Relaxed structures from a DFT study of the gas-phase ligand exchange Cu(acac)2 + AlH3 → CuH(acac) + AlH2(acac); acac: acetylacetonate

They can include metastable forms and fragments. Learned potentials proposed many of the starting structures.

A free molecule (5 C, 1 Cu, 8 H and 2 O atoms, doublet), relaxed in ωB97X-D3(BJ):
16
pbc="F F F"
Cu 2.065 1.306 -0.904
C 0.853 -1.929 1.483
H 1.441 -2.714 0.983
H 1.396 -1.65 2.398
H -0.137 -2.324 1.748
C 0.775 -0.725 0.574
O 1.901 -0.234 0.247
C -0.491 -0.25 0.169
H -1.368 -0.783 0.537
C -0.708 0.854 -0.669
C -2.116 1.26 -1.027
H -2.281 2.299 -0.702
H -2.226 1.24 -2.122
H -2.871 0.608 -0.57
O 0.212 1.578 -1.179
H 3.554 1.463 -0.966

The products' complex (1 Al, 10 C, 1 Cu, 17 H and 4 O atoms, doublet), relaxed in ωB97X-D3(BJ):
33
pbc="F F F"
Cu -1.215 1.655 1.313
C 0.175 0.825 -2.729
H 0.309 -0.259 -2.596
H 1.163 1.293 -2.595
H -0.202 1.034 -3.738
C -0.753 1.334 -1.663
O -0.362 1.139 -0.438
C -1.94 1.965 -1.966
H -2.193 2.09 -3.019
C -2.875 2.468 -0.999
C -4.15 3.09 -1.525
H -4.572 3.767 -0.77
H -4.879 2.285 -1.716
H -3.983 3.625 -2.471
O -2.745 2.413 0.245
C 3.374 -1.744 3.361
H 2.941 -1.249 4.244
H 3.505 -2.815 3.566
H 4.354 -1.278 3.173
C 2.479 -1.489 2.179
O 2.308 -0.276 1.858
C 1.885 -2.566 1.482
H 2.085 -3.585 1.813
C 1.079 -2.363 0.365
C 0.498 -3.526 -0.391
H 0.785 -4.493 0.043
H -0.599 -3.435 -0.399
H 0.838 -3.477 -1.437
O 0.772 -1.204 -0.105
Al 1.169 0.476 0.537
H 2.265 1.357 -0.205
H 0.235 1.032 1.864
H -1.752 1.911 2.718

The reactants' complex (1 Al, 10 C, 1 Cu, 17 H and 4 O atoms, doublet), relaxed in ωB97X-D3(BJ):
33
pbc="F F F"
Cu -0.211 -0.09 -0.287
C 1.495 -1.205 3.53
H 2.495 -0.832 3.262
H 1.021 -0.45 4.179
H 1.582 -2.151 4.079
C 0.67 -1.345 2.286
O 0.589 -0.254 1.558
C 0.044 -2.52 1.95
H 0.186 -3.377 2.609
C -0.874 -2.676 0.856
C -1.63 -3.979 0.76
H -0.986 -4.834 1.013
H -2.05 -4.096 -0.246
H -2.457 -3.956 1.489
O -1.129 -1.807 -0.008
C -1.844 1.254 -3.882
H -2.868 1.328 -3.487
H -1.792 0.334 -4.485
H -1.629 2.123 -4.518
C -0.882 1.134 -2.724
O -1.09 0.135 -1.961
C 0.147 2.079 -2.576
H 0.197 2.896 -3.296
C 1.162 1.991 -1.608
C 2.274 3.009 -1.584
H 2.25 3.521 -0.609
H 2.19 3.746 -2.393
H 3.241 2.487 -1.655
O 1.24 1.09 -0.712
Al -0.181 1.412 2.088
H -1.158 1.456 0.773
H -0.94 1.032 3.447
H 0.94 2.543 2.151

The products' complex (1 Al, 10 C, 1 Cu, 17 H and 4 O atoms, doublet), relaxed in ωB97X-D3(BJ):
33
pbc="F F F"
Cu 2.212 0.99 -0.235
C -1.203 1.262 4.762
H -1.542 0.523 5.5
H -0.209 1.64 5.047
H -1.889 2.123 4.755
C -1.121 0.694 3.371
O -0.773 1.499 2.458
C -1.429 -0.665 3.132
H -1.728 -1.296 3.968
C -1.393 -1.211 1.851
C -1.775 -2.646 1.612
H -2.064 -3.162 2.536
H -0.925 -3.169 1.147
H -2.611 -2.678 0.896
O -1.046 -0.56 0.796
C 3.283 -0.18 -4.267
H 4.326 0.097 -4.068
H 2.915 0.345 -5.162
H 3.226 -1.261 -4.472
C 2.424 0.146 -3.065
O 3.014 0.485 -2.015
C 1.002 0.021 -3.229
H 0.637 -0.285 -4.21
C 0.068 0.255 -2.243
C -1.405 0.098 -2.486
H -1.803 -0.656 -1.789
H -1.624 -0.199 -3.519
H -1.909 1.049 -2.256
O 0.404 0.627 -1.043
Al -0.417 1.163 0.623
H 1.225 1.426 1.043
H -1.368 2.284 0.018
H 3.499 1.243 0.543

An intermediate (1 Al, 10 C, 1 Cu, 17 H and 4 O atoms, doublet), relaxed in ωB97X-D3(BJ):
33
pbc="F F F"
Cu -0.997 0.617 0.693
C 0.158 -0.989 4.401
H 0.958 -0.258 4.595
H -0.718 -0.677 4.99
H 0.483 -1.987 4.726
C -0.197 -0.944 2.935
O -0.578 0.195 2.514
C -0.097 -2.111 2.158
H 0.243 -3.024 2.648
C -0.434 -2.18 0.796
C -0.33 -3.497 0.065
H 0.06 -4.302 0.701
H 0.322 -3.368 -0.812
H -1.328 -3.775 -0.308
O -0.841 -1.203 0.089
C -1.99 1.072 -3.431
H -3.007 0.738 -3.187
H -1.57 0.466 -4.246
H -2.036 2.118 -3.777
C -1.12 1.028 -2.2
O -1.704 1.081 -1.095
C 0.301 0.941 -2.39
H 0.642 0.683 -3.394
C 1.27 1.18 -1.442
C 2.726 0.971 -1.754
H 3.267 1.92 -1.611
H 2.89 0.602 -2.774
H 3.14 0.251 -1.03
O 1.041 1.603 -0.225
Al 0.119 3.04 0.42
H -0.421 3.909 -0.801
H -1.189 2.2 1.139
H 0.938 3.699 1.61
